Relaxed crystal structures

Cs3NiF5 (P4/mmm), relaxed in r2SCAN+U:
{"group": "P4/mmm", "cell": {"a": 4.22, "c": 10.313}, "sites": [["Ni", "1a", 0, 0, 0], ["F", "2f", 0, 0.5, 0], ["F", "2g", 0, 0, 0.1927], ["Cs", "2h", 0.5, 0.5, 0.2071], ["Cs", "1b", 0, 0, 0.5], ["F", "1d", 0.5, 0.5, 0.5]]}

CsNiF3 (Pm-3m), relaxed in r2SCAN+U:
{"group": "Pm-3m", "cell": {"a": 4.191}, "sites": [["Cs", "1b", 0.5, 0.5, 0.5], ["Ni", "1a", 0, 0, 0], ["F", "3d", 0.5, 0, 0]]}

Tl7Ni2F11 (I4/mmm), relaxed in r2SCAN+U:
{"group": "I4/mmm", "cell": {"a": 3.979, "c": 46.458}, "sites": [["Tl", "2b", 0, 0, 0.5], ["Tl", "4e", 0, 0, 0.4082], ["Tl", "4e", 0, 0, 0.1558], ["Tl", "4e", 0, 0, 0.2816], ["Ni", "4e", 0, 0, 0.0448], ["F", "2a", 0, 0, 0], ["F", "8g", 0, 0.5, 0.0458], ["F", "4e", 0, 0, 0.0875], ["F", "4e", 0, 0, 0.334], ["F", "4e", 0, 0, 0.208]]}

Tl7Ni2F11 (Imm2), relaxed in r2SCAN+U:
{"group": "Imm2", "cell": {"a": 3.986, "b": 46.426, "c": 3.998}, "sites": [["Tl", "2b", 0, 0.5, 0], ["Tl", "4d", 0, 0.4084, 0.0133], ["Tl", "4d", 0, 0.1552, 0.0781], ["Tl", "4d", 0, 0.2816, 0.0787], ["Ni", "4d", 0, 0.0448, 0.0003], ["F", "2a", 0, 0, 0.0004], ["F", "4d", 0, 0.0457, 0.4999], ["F", "4d", 0, 0.4543, 0.4991], ["F", "4d", 0, 0.0874, -0.0042], ["F", "4d", 0, 0.3337, 0.1602], ["F", "4d", 0, 0.2072, 0.1632]]}
